Relaxed structures: P4/mmm SrNb4O6(001) on Fm-3m Au(100)

1 cell of SrNb4O6(001) on 2 of Au(100), with [010] along [001]; the film is strained by −1.2% and −1.2% in the plane and +0.8% along its normal. The learned potential PET-MAD placed the film on the substrate, for up to three pairs of terminations. DFT then relaxed up to 6 Å on each side of the interface, with the rest of the substrate held and the rest of the film rigid, and the same atoms of each slab alone.

The interface (12 Au, 8 Nb, 12 O and 2 Sr atoms), relaxed in r2SCAN+rVV10:
34
Lattice="2.9074 2.9074 0 -2.9074 2.9074 0 0 0 40.96" pbc="T T F"
Au -1.451 4.355 6.702
Au 1.456 4.355 6.702
Au 0.001 2.9 8.739
Au 0.001 5.807 8.739
Au -1.447 1.457 10.807
Au -1.447 4.364 10.807
Au -2.899 2.915 12.831
Au 0.007 2.914 12.834
Au -1.449 1.46 14.863
Au 1.465 1.467 14.861
Au 0.015 0.018 16.95
Au 0.001 2.912 16.934
Sr 1.514 1.517 19.639
O 1.142 4.052 19.904
O -0.186 2.724 21.848
O 2.757 2.76 21.816
Nb 1.337 4.248 21.755
Sr 1.321 1.327 23.748
O 1.212 4.12 23.739
O -0.206 2.708 25.664
O 2.704 2.707 25.662
Nb 1.249 4.16 25.834
Nb -0.205 2.71 27.799
Nb 2.704 2.705 27.799
O 1.248 1.252 27.893
O -0.204 2.705 29.939
O 2.704 2.707 29.939
Nb 1.249 4.159 29.939
O 1.251 1.251 31.957
Nb -0.207 2.704 32.144
Nb -0.199 5.609 32.142
Nb 1.253 4.166 34.063
O -0.204 2.708 34.192
O 2.705 2.709 34.191

The strained slab of P4/mmm SrNb4O6(001) alone (8 Nb, 12 O and 2 Sr atoms), relaxed in r2SCAN+rVV10:
22
Lattice="2.9074 2.9074 0 -2.9074 2.9074 0 0 0 28" pbc="T T F"
O 1.21 4.105 6.815
Sr -1.591 4.217 7.095
O -0.164 5.641 8.746
O -0.188 2.711 8.752
Nb 1.286 4.184 8.758
O 1.246 4.143 10.708
Sr -1.648 4.16 10.946
O -0.204 2.698 12.673
O -0.201 5.605 12.671
Nb 1.251 4.15 12.843
Nb -0.203 2.7 14.808
Nb -0.202 5.602 14.807
O -1.658 4.15 14.902
O -0.203 2.695 16.948
Nb 1.251 4.149 16.948
O -0.202 5.604 16.948
O -1.655 4.149 18.966
Nb -0.205 2.694 19.153
Nb -0.197 5.6 19.151
Nb 1.254 4.156 21.072
O -0.202 2.698 21.201
O -0.201 5.606 21.199

The interface (12 Au, 8 Nb, 12 O and 2 Sr atoms), relaxed in r2SCAN+rVV10:
34
Lattice="2.9074 2.9074 0 -2.9074 2.9074 0 0 0 40.96" pbc="T T F"
Au -1.451 4.355 6.751
Au 1.456 4.355 6.751
Au 0.001 2.9 8.788
Au 0.001 5.807 8.788
Au -1.447 1.457 10.856
Au -1.447 4.364 10.856
Au 0.004 0.013 12.876
Au 0.004 2.92 12.898
Au -1.455 1.479 14.925
Au 1.457 1.479 14.925
Au -0.002 0.039 16.983
Au -0.002 2.943 16.993
Nb -0.026 0.168 19.777
O -1.479 1.621 19.801
O 1.425 1.622 19.801
Nb -1.48 1.624 21.821
Nb 1.429 1.624 21.821
O -0.027 3.077 21.972
Nb -0.028 0.171 23.984
O -1.482 1.625 24.019
O 1.425 1.625 24.019
Nb -1.48 1.624 26.146
Nb 1.425 1.629 26.146
O -0.029 3.079 26.055
Nb -0.027 0.172 28.111
O -1.481 1.625 28.281
O 1.427 1.626 28.28
Sr -0.019 3.087 30.023
O -0.038 0.163 30.242
Nb -0.027 0.177 32.198
O -1.478 1.633 32.203
O 1.423 1.625 32.203
Sr -0.012 3.095 33.841
O -0.051 0.148 34.157

The strained slab of P4/mmm SrNb4O6(001) alone (8 Nb, 12 O and 2 Sr atoms), relaxed in r2SCAN+rVV10:
22
Lattice="2.9074 2.9074 0 -2.9074 2.9074 0 0 0 28" pbc="T T F"
O -1.48 1.637 6.837
O 1.427 1.637 6.837
Nb -0.026 0.183 6.943
Nb -1.479 1.636 8.879
Nb 1.427 1.636 8.879
O -0.027 3.09 9.029
Nb -0.027 0.183 11.058
O -1.481 1.637 11.063
O 1.427 1.637 11.063
O -0.028 3.09 13.099
Nb -1.479 1.635 13.189
Nb 1.426 1.64 13.19
Nb -0.027 0.183 15.155
O -1.481 1.636 15.325
O 1.427 1.637 15.324
Sr -0.019 3.098 17.066
O -0.038 0.173 17.285
Nb -0.026 0.187 19.241
O -1.478 1.643 19.246
O 1.423 1.636 19.247
Sr -0.012 3.106 20.885
O -0.051 0.159 21.201
